Relaxed structures from a DFT study of interstitial S at the 1/2⟨110⟩ 60° dislocation in Cu (Fm-3m)

They can include metastable forms and reference structures, such as a clean host or a free molecule. Learned potentials proposed many of the starting structures, and made any amorphous part.

The defect in the dipole's cell (Cu630S), relaxed in PBEsol with the first 426 atoms held:
631
Lattice="38.3183 0 -0.6299 1.134 24.7042 0.6525 0 0 7.559" pbc="T T T"
Cu 18.339 0.992 -0.262
Cu 37.302 9.267 -0.253
Cu 19.851 2.97 -0.183
Cu 25.798 4.902 -0.086
Cu 21.376 4.965 -0.121
Cu 16.905 5.121 -0.135
Cu 22.924 6.986 -0.073
Cu 27.272 6.958 -0.053
Cu 31.613 7.018 -0.056
Cu 18.603 7.118 -0.092
Cu 35.933 7.139 -0.117
Cu 33.022 9.123 -0.106
Cu 36.321 1.027 0.007
Cu 37.722 3.107 0.033
Cu 30.205 4.933 -0.049
Cu 34.618 5.036 -0.019
Cu 24.434 9.028 -0.037
Cu 28.729 9.04 -0.048
Cu 20.152 9.137 -0.045
Cu 21.645 11.161 -0.004
Cu 1.882 7.311 0.271
Cu 2.519 1.179 0.718
Cu 0.779 5.183 0.729
Cu 3.948 3.23 0.837
Cu 7.054 1.239 0.867
Cu 38.01 13.446 0.908
Cu 20.588 0.906 1.011
Cu 16.083 1.089 0.986
Cu 11.574 1.232 0.953
Cu 8.514 3.272 1.002
Cu 5.376 5.264 1.049
Cu 36.582 11.314 0.997
Cu 22.087 2.905 1.091
Cu 17.604 3.058 1.067
Cu 13.071 3.241 1.051
Cu 19.151 5.034 1.129
Cu 14.624 5.216 1.125
Cu 9.965 5.306 1.124
Cu 38.073 7.225 1.056
Cu 35.164 9.186 1.094
Cu 23.59 4.921 1.154
Cu 28.002 4.907 1.194
Cu 32.408 4.977 1.225
Cu 20.756 7.04 1.176
Cu 25.098 6.959 1.198
Cu 29.444 6.98 1.209
Cu 33.777 7.071 1.185
Cu 16.478 7.215 1.163
Cu 8.213 7.37 1.197
Cu 12.332 7.409 1.169
Cu 26.582 9.021 1.222
Cu 22.288 9.067 1.22
Cu 30.876 9.075 1.191
Cu 18.027 9.23 1.212
Cu 13.807 9.441 1.219
Cu 9.595 9.493 1.25
Cu 35.471 3.026 1.258
Cu 36.843 5.107 1.274
Cu 5.38 9.435 1.33
Cu 19.519 11.247 1.256
Cu 6.79 11.538 1.327
Cu 15.279 11.455 1.26
Cu 11.032 11.574 1.276
Cu 20.992 13.262 1.296
Cu 16.753 13.47 1.3
Cu 8.23 13.638 1.325
Cu 12.496 13.624 1.302
Cu 18.243 15.485 1.344
Cu 9.696 15.72 1.333
Cu 13.987 15.659 1.337
Cu 6.839 17.767 1.347
Cu 3.883 19.775 1.335
Cu 2.234 23.81 1.326
Cu 4.005 7.338 1.35
Cu 2.533 11.462 1.442
Cu 3.964 13.57 1.393
Cu 1.111 15.571 1.445
Cu 5.401 15.675 1.358
Cu 2.503 17.683 1.365
Cu 15.524 17.684 1.382
Cu 11.186 17.778 1.36
Cu 17.148 19.687 1.429
Cu 8.288 19.837 1.367
Cu 12.703 19.811 1.406
Cu 5.296 21.849 1.355
Cu 9.753 21.882 1.421
Cu 6.732 23.905 1.412
Cu 1.119 9.351 1.524
Cu 18.7 21.659 1.49
Cu 14.21 21.822 1.469
Cu 15.713 23.815 1.548
Cu 11.227 23.913 1.505
Cu 20.22 23.628 1.573
Cu 0.26 1.11 1.93
Cu 1.669 3.186 1.986
Cu 4.785 1.219 2.052
Cu 9.318 1.248 2.18
Cu 13.827 1.177 2.232
Cu 6.231 3.251 2.2
Cu 3.078 5.236 2.17
Cu 38.716 11.397 2.162
Cu 18.339 0.992 2.257
Cu 19.851 2.97 2.336
Cu 15.343 3.156 2.32
Cu 10.794 3.279 2.294
Cu 37.302 9.267 2.267
Cu 25.798 4.902 2.434
Cu 21.376 4.965 2.399
Cu 16.905 5.121 2.384
Cu 7.662 5.286 2.365
Cu 12.299 5.29 2.387
Cu 22.924 6.986 2.447
Cu 18.603 7.118 2.427
Cu 35.933 7.139 2.403
Cu 14.389 7.326 2.424
Cu 10.282 7.41 2.438
Cu 33.022 9.123 2.414
Cu 36.321 1.027 2.526
Cu 30.205 4.933 2.47
Cu 34.618 5.036 2.501
Cu 27.272 6.958 2.466
Cu 31.613 7.018 2.463
Cu 6.117 7.343 2.503
Cu 24.434 9.028 2.483
Cu 28.729 9.04 2.472
Cu 20.152 9.137 2.475
Cu 15.915 9.339 2.473
Cu 7.49 9.461 2.54
Cu 11.7 9.499 2.49
Cu 21.645 11.161 2.515
Cu 17.398 11.351 2.517
Cu 13.156 11.537 2.525
Cu 37.722 3.107 2.552
Cu 4.665 11.505 2.634
Cu 8.911 11.566 2.556
Cu 18.872 13.364 2.558
Cu 6.098 13.609 2.611
Cu 10.362 13.648 2.569
Cu 14.627 13.561 2.56
Cu 16.121 15.583 2.602
Cu 7.548 15.706 2.6
Cu 11.843 15.705 2.593
Cu 4.669 17.732 2.61
Cu 13.359 17.744 2.632
Cu 9.011 17.784 2.611
Cu 1.675 19.72 2.579
Cu 6.086 19.815 2.609
Cu 10.493 19.836 2.647
Cu 3.066 21.799 2.589
Cu 7.524 21.876 2.647
Cu 4.482 23.87 2.623
Cu 3.256 9.406 2.669
Cu 1.828 13.517 2.715
Cu 3.254 15.63 2.651
Cu 17.672 17.601 2.65
Cu 19.401 19.596 2.692
Cu 14.919 19.76 2.68
Cu 16.449 21.751 2.742
Cu 11.98 21.866 2.709
Cu 8.982 23.918 2.724
Cu 1.882 7.311 2.79
Cu 17.964 23.725 2.821
Cu 13.468 23.881 2.791
Cu 2.519 1.179 3.238
Cu 0.779 5.183 3.249
Cu 7.054 1.239 3.387
Cu 3.948 3.23 3.357
Cu 38.01 13.446 3.427
Cu 20.588 0.906 3.531
Cu 16.083 1.089 3.505
Cu 11.574 1.232 3.472
Cu 8.514 3.272 3.521
Cu 36.582 11.314 3.517
Cu 22.087 2.905 3.61
Cu 17.604 3.058 3.587
Cu 13.071 3.241 3.571
Cu 19.151 5.034 3.649
Cu 14.624 5.216 3.644
Cu 5.376 5.264 3.569
Cu 9.965 5.306 3.644
Cu 38.073 7.225 3.576
Cu 35.164 9.186 3.614
Cu 23.59 4.921 3.674
Cu 28.002 4.907 3.713
Cu 32.408 4.977 3.744
Cu 20.756 7.04 3.696
Cu 25.098 6.959 3.718
Cu 29.444 6.98 3.729
Cu 33.777 7.071 3.705
Cu 16.478 7.215 3.683
Cu 8.213 7.37 3.717
Cu 12.332 7.409 3.689
Cu 26.582 9.021 3.741
Cu 22.288 9.067 3.739
Cu 30.876 9.075 3.711
Cu 18.027 9.23 3.732
Cu 13.807 9.441 3.739
Cu 35.471 3.026 3.777
Cu 36.843 5.107 3.793
Cu 5.38 9.435 3.849
Cu 9.595 9.493 3.769
Cu 19.519 11.247 3.776
Cu 6.79 11.538 3.847
Cu 15.279 11.455 3.779
Cu 11.032 11.574 3.796
Cu 20.992 13.262 3.816
Cu 16.753 13.47 3.819
Cu 8.23 13.638 3.844
Cu 12.496 13.624 3.822
Cu 2.234 23.81 3.846
Cu 4.005 7.338 3.87
Cu 3.964 13.57 3.913
Cu 18.243 15.485 3.864
Cu 5.401 15.675 3.878
Cu 9.696 15.72 3.853
Cu 13.987 15.659 3.857
Cu 2.503 17.683 3.885
Cu 15.524 17.684 3.902
Cu 6.839 17.767 3.866
Cu 11.186 17.778 3.88
Cu 17.148 19.687 3.948
Cu 3.883 19.775 3.854
Cu 8.288 19.837 3.887
Cu 12.703 19.811 3.925
Cu 5.296 21.849 3.875
Cu 9.753 21.882 3.941
Cu 6.732 23.905 3.932
Cu 1.119 9.351 4.043
Cu 2.533 11.462 3.961
Cu 1.111 15.571 3.965
Cu 18.7 21.659 4.01
Cu 14.21 21.822 3.989
Cu 11.227 23.913 4.024
Cu 20.22 23.628 4.093
Cu 15.713 23.815 4.068
Cu 0.26 1.11 4.449
Cu 1.669 3.186 4.505
Cu 4.785 1.219 4.571
Cu 9.318 1.248 4.7
Cu 6.231 3.251 4.719
Cu 3.078 5.236 4.69
Cu 38.716 11.397 4.681
Cu 18.339 0.992 4.777
Cu 13.827 1.177 4.751
Cu 15.343 3.156 4.84
Cu 10.794 3.279 4.814
Cu 37.302 9.267 4.786
Cu 19.851 2.97 4.856
Cu 21.376 4.965 4.919
Cu 16.905 5.121 4.904
Cu 7.662 5.286 4.885
Cu 12.299 5.29 4.907
Cu 18.603 7.118 4.947
Cu 35.933 7.139 4.922
Cu 14.389 7.326 4.943
Cu 33.022 9.123 4.934
Cu 36.321 1.027 5.046
Cu 25.798 4.902 4.953
Cu 30.205 4.933 4.99
Cu 34.618 5.036 5.02
Cu 22.924 6.986 4.966
Cu 27.272 6.958 4.986
Cu 31.613 7.018 4.983
Cu 6.117 7.343 5.022
Cu 10.282 7.41 4.958
Cu 24.434 9.028 5.003
Cu 28.729 9.04 4.992
Cu 20.152 9.137 4.994
Cu 15.915 9.339 4.992
Cu 11.7 9.499 5.01
Cu 21.645 11.161 5.035
Cu 17.398 11.351 5.037
Cu 13.156 11.537 5.045
Cu 37.722 3.107 5.072
Cu 7.49 9.461 5.06
Cu 8.911 11.566 5.076
Cu 18.872 13.364 5.078
Cu 6.098 13.609 5.131
Cu 10.362 13.648 5.089
Cu 14.627 13.561 5.08
Cu 16.121 15.583 5.122
Cu 7.548 15.706 5.12
Cu 11.843 15.705 5.113
Cu 4.669 17.732 5.129
Cu 9.011 17.784 5.13
Cu 1.675 19.72 5.099
Cu 6.086 19.815 5.129
Cu 3.066 21.799 5.109
Cu 4.482 23.87 5.142
Cu 3.256 9.406 5.188
Cu 4.665 11.505 5.153
Cu 1.828 13.517 5.234
Cu 3.254 15.63 5.17
Cu 17.672 17.601 5.17
Cu 13.359 17.744 5.151
Cu 19.401 19.596 5.211
Cu 10.493 19.836 5.167
Cu 14.919 19.76 5.199
Cu 7.524 21.876 5.167
Cu 11.98 21.866 5.229
Cu 8.982 23.918 5.244
Cu 1.882 7.311 5.31
Cu 16.449 21.751 5.262
Cu 17.964 23.725 5.341
Cu 13.468 23.881 5.311
Cu 2.519 1.179 5.758
Cu 0.779 5.183 5.768
Cu 7.054 1.239 5.907
Cu 3.948 3.23 5.877
Cu 38.01 13.446 5.947
Cu 16.083 1.089 6.025
Cu 11.574 1.232 5.992
Cu 8.514 3.272 6.041
Cu 36.582 11.314 6.036
Cu 20.588 0.906 6.05
Cu 22.087 2.905 6.13
Cu 17.604 3.058 6.107
Cu 13.071 3.241 6.09
Cu 5.376 5.264 6.088
Cu 38.073 7.225 6.096
Cu 35.164 9.186 6.133
Cu 23.59 4.921 6.194
Cu 28.002 4.907 6.233
Cu 19.151 5.034 6.168
Cu 14.624 5.216 6.164
Cu 9.965 5.306 6.164
Cu 20.756 7.04 6.215
Cu 25.098 6.959 6.237
Cu 29.444 6.98 6.249
Cu 33.777 7.071 6.224
Cu 16.478 7.215 6.202
Cu 8.213 7.37 6.236
Cu 12.332 7.409 6.209
Cu 30.876 9.075 6.231
Cu 35.471 3.026 6.297
Cu 32.408 4.977 6.264
Cu 36.843 5.107 6.313
Cu 26.582 9.021 6.261
Cu 22.288 9.067 6.259
Cu 18.027 9.23 6.251
Cu 13.807 9.441 6.258
Cu 9.595 9.493 6.289
Cu 19.519 11.247 6.296
Cu 15.279 11.455 6.299
Cu 11.032 11.574 6.316
Cu 20.992 13.262 6.335
Cu 16.753 13.47 6.339
Cu 12.496 13.624 6.342
Cu 4.005 7.338 6.389
Cu 5.38 9.435 6.369
Cu 6.79 11.538 6.367
Cu 3.964 13.57 6.433
Cu 8.23 13.638 6.364
Cu 18.243 15.485 6.384
Cu 5.401 15.675 6.397
Cu 9.696 15.72 6.373
Cu 13.987 15.659 6.377
Cu 2.503 17.683 6.404
Cu 15.524 17.684 6.422
Cu 6.839 17.767 6.386
Cu 11.186 17.778 6.4
Cu 3.883 19.775 6.374
Cu 8.288 19.837 6.406
Cu 12.703 19.811 6.445
Cu 5.296 21.849 6.395
Cu 2.234 23.81 6.365
Cu 2.533 11.462 6.481
Cu 1.111 15.571 6.484
Cu 17.148 19.687 6.468
Cu 18.7 21.659 6.53
Cu 14.21 21.822 6.509
Cu 9.753 21.882 6.461
Cu 6.732 23.905 6.452
Cu 11.227 23.913 6.544
Cu 1.119 9.351 6.563
Cu 20.22 23.628 6.614
Cu 15.713 23.815 6.588
Cu 0.26 1.11 6.969
Cu 1.669 3.186 7.025
Cu 4.785 1.219 7.091
Cu 9.318 1.248 7.22
Cu 6.231 3.251 7.239
Cu 3.078 5.236 7.209
Cu 38.716 11.397 7.201
Cu 13.827 1.177 7.271
Cu 10.794 3.279 7.334
Cu 15.343 3.156 7.359
Cu 7.662 5.286 7.405
Cu 12.299 5.29 7.426
Cu 6.117 7.343 7.542
Cu 14.389 7.326 7.463
Cu 10.282 7.41 7.478
Cu 15.915 9.339 7.512
Cu 11.7 9.499 7.53
Cu 7.49 9.461 7.58
Cu 17.398 11.351 7.556
Cu 13.156 11.537 7.565
Cu 8.911 11.566 7.595
Cu 18.872 13.364 7.599
Cu 10.362 13.648 7.61
Cu 14.627 13.561 7.599
Cu 16.121 15.583 7.641
Cu 7.548 15.706 7.64
Cu 11.843 15.705 7.633
Cu 4.669 17.732 7.649
Cu 1.675 19.72 7.619
Cu 6.086 19.815 7.648
Cu 3.066 21.799 7.628
Cu 3.256 9.406 7.708
Cu 4.665 11.505 7.673
Cu 6.098 13.609 7.651
Cu 3.254 15.63 7.69
Cu 17.672 17.601 7.689
Cu 13.359 17.744 7.671
Cu 9.011 17.784 7.651
Cu 19.401 19.596 7.732
Cu 10.493 19.836 7.686
Cu 14.919 19.76 7.72
Cu 7.524 21.876 7.688
Cu 11.98 21.866 7.75
Cu 4.482 23.87 7.662
Cu 1.828 13.517 7.754
Cu 16.449 21.751 7.781
Cu 8.982 23.918 7.763
Cu 13.468 23.881 7.83
Cu 17.964 23.725 7.86
Cu 22.829 0.863 -0.229
Cu 34.453 11.235 -0.188
Cu 27.329 0.787 -0.083
Cu 24.321 2.873 -0.134
Cu 28.773 2.855 -0.058
Cu 30.184 11.115 -0.074
Cu 31.624 13.206 -0.122
Cu 31.802 0.879 -0.028
Cu 33.224 2.958 -0.022
Cu 25.906 11.08 -0.02
Cu 27.359 13.136 -0.022
Cu 23.111 13.195 0.024
Cu 24.569 15.239 0.044
Cu 28.781 15.193 -0.041
Cu 26.027 17.311 0.068
Cu 21.896 17.404 0.122
Cu 23.767 19.452 0.166
Cu 25.436 21.468 0.234
Cu 22.463 23.567 0.322
Cu 26.956 23.505 0.389
Cu 30.108 21.41 0.619
Cu 31.515 23.497 0.619
Cu 37.821 19.656 0.718
Cu 34.727 21.616 0.669
Cu 39.17 21.742 0.681
Cu 36.074 23.678 0.658
Cu 36.521 17.546 0.842
Cu 33.48 19.523 0.763
Cu 35.161 15.419 0.965
Cu 32.287 17.367 1.026
S 29.729 19.08 1.032
Cu 25.072 0.83 1.079
Cu 32.321 11.167 1.137
Cu 33.754 13.288 1.062
Cu 29.559 0.808 1.212
Cu 26.554 2.844 1.174
Cu 30.992 2.895 1.221
Cu 23.774 11.107 1.25
Cu 28.044 11.086 1.22
Cu 29.491 13.158 1.197
Cu 30.91 15.245 1.155
Cu 34.068 0.966 1.251
Cu 25.234 13.153 1.265
Cu 26.674 15.204 1.27
Cu 22.467 15.294 1.326
Cu 28.072 17.248 1.28
Cu 23.973 17.338 1.365
Cu 19.798 17.493 1.39
Cu 21.584 19.513 1.431
Cu 25.928 19.412 1.458
Cu 23.181 21.516 1.496
Cu 27.653 21.481 1.538
Cu 24.707 23.519 1.598
Cu 29.245 23.412 1.846
Cu 32.49 21.572 1.907
Cu 36.956 21.68 1.938
Cu 33.819 23.613 1.902
Cu 38.32 23.747 1.932
Cu 38.666 17.616 2.042
Cu 35.656 19.593 2.004
Cu 37.292 15.498 2.145
Cu 35.882 13.367 2.243
Cu 34.392 17.473 2.181
Cu 31.484 19.459 2.23
Cu 22.828 0.867 2.287
Cu 34.454 11.237 2.33
Cu 33.037 15.337 2.314
Cu 27.325 0.78 2.434
Cu 24.32 2.877 2.383
Cu 30.184 11.119 2.447
Cu 31.625 13.213 2.396
Cu 31.802 0.874 2.494
Cu 28.772 2.851 2.462
Cu 33.223 2.956 2.499
Cu 25.908 11.082 2.499
Cu 27.363 13.145 2.498
Cu 23.11 13.192 2.543
Cu 28.792 15.221 2.487
Cu 30.17 17.313 2.491
Cu 24.569 15.228 2.565
Cu 20.36 15.378 2.599
Cu 26.028 17.282 2.598
Cu 21.896 17.405 2.64
Cu 28.26 19.443 2.721
Cu 23.788 19.453 2.697
Cu 25.416 21.474 2.776
Cu 20.936 21.582 2.754
Cu 22.461 23.571 2.839
Cu 26.95 23.495 2.92
Cu 31.505 23.482 3.14
Cu 37.826 19.657 3.24
Cu 30.083 21.356 3.18
Cu 34.731 21.616 3.192
Cu 39.173 21.743 3.201
Cu 36.069 23.678 3.18
Cu 33.535 19.512 3.344
Cu 36.522 17.548 3.36
Cu 35.163 15.42 3.482
Cu 25.068 0.842 3.595
Cu 33.755 13.287 3.578
Cu 32.291 17.389 3.567
Cu 29.559 0.803 3.73
Cu 26.556 2.843 3.694
Cu 30.991 2.893 3.74
Cu 28.045 11.09 3.739
Cu 32.321 11.169 3.656
Cu 29.493 13.172 3.715
Cu 30.918 15.269 3.666
Cu 34.059 0.954 3.771
Cu 23.773 11.104 3.769
Cu 25.233 13.147 3.785
Cu 26.675 15.198 3.794
Cu 22.465 15.291 3.847
Cu 28.064 17.293 3.823
Cu 23.964 17.328 3.878
Cu 19.796 17.492 3.907
Cu 26.118 19.416 3.946
Cu 21.581 19.514 3.947
Cu 23.165 21.525 4.013
Cu 27.7 21.456 4.073
Cu 24.698 23.534 4.115
Cu 32.424 21.497 4.419
Cu 29.243 23.425 4.363
Cu 33.789 23.58 4.422
Cu 35.661 19.587 4.541
Cu 36.956 21.679 4.458
Cu 38.317 23.746 4.451
Cu 38.664 17.616 4.561
Cu 31.168 19.424 4.595
Cu 37.291 15.498 4.665
Cu 34.406 17.461 4.71
Cu 22.829 0.865 4.81
Cu 35.88 13.368 4.763
Cu 33.046 15.328 4.83
Cu 24.321 2.877 4.905
Cu 34.453 11.238 4.851
Cu 31.626 13.214 4.91
Cu 27.328 0.784 4.958
Cu 31.808 0.878 5.012
Cu 28.773 2.853 4.979
Cu 33.225 2.958 5.018
Cu 25.908 11.081 5.019
Cu 30.184 11.118 4.963
Cu 27.361 13.142 5.019
Cu 28.788 15.213 5.005
Cu 30.145 17.305 4.958
Cu 23.111 13.193 5.063
Cu 24.566 15.226 5.085
Cu 20.358 15.377 5.119
Cu 26.003 17.274 5.108
Cu 21.893 17.403 5.157
Cu 28.601 19.431 5.168
Cu 23.783 19.455 5.174
Cu 25.412 21.497 5.269
Cu 20.938 21.58 5.277
Cu 26.942 23.516 5.423
Cu 22.462 23.569 5.362
Cu 30.113 21.401 5.667
Cu 34.706 21.599 5.704
Cu 39.172 21.743 5.722
Cu 31.524 23.494 5.658
Cu 36.062 23.67 5.697
Cu 33.441 19.506 5.811
Cu 37.828 19.655 5.76
Cu 36.529 17.543 5.887
Cu 35.163 15.417 6.008
Cu 25.071 0.835 6.118
Cu 33.752 13.285 6.102
Cu 32.275 17.365 6.054
Cu 26.554 2.846 6.214
Cu 32.32 11.168 6.174
Cu 29.492 13.156 6.234
Cu 30.92 15.23 6.175
Cu 29.563 0.815 6.25
Cu 34.065 0.96 6.29
Cu 30.993 2.897 6.259
Cu 23.773 11.105 6.289
Cu 28.044 11.086 6.258
Cu 25.232 13.148 6.306
Cu 26.67 15.2 6.312
Cu 28.061 17.281 6.287
Cu 22.465 15.295 6.365
Cu 23.962 17.342 6.402
Cu 19.798 17.493 6.428
Cu 25.889 19.409 6.388
Cu 21.588 19.511 6.465
Cu 23.18 21.516 6.534
Cu 27.702 21.508 6.538
Cu 24.703 23.525 6.642
Cu 32.455 21.533 6.95
Cu 29.26 23.432 6.883
Cu 33.805 23.596 6.942
Cu 31.278 19.432 7.001
Cu 35.643 19.588 7.041
Cu 36.948 21.675 6.974
Cu 38.318 23.745 6.97
Cu 38.669 17.615 7.083
Cu 37.293 15.496 7.186
Cu 34.388 17.468 7.22
Cu 35.881 13.366 7.283
Cu 33.033 15.331 7.353
Cu 30.182 17.202 7.401
Cu 20.36 15.378 7.638
Cu 27.855 19.403 7.586
Cu 20.941 21.579 7.795
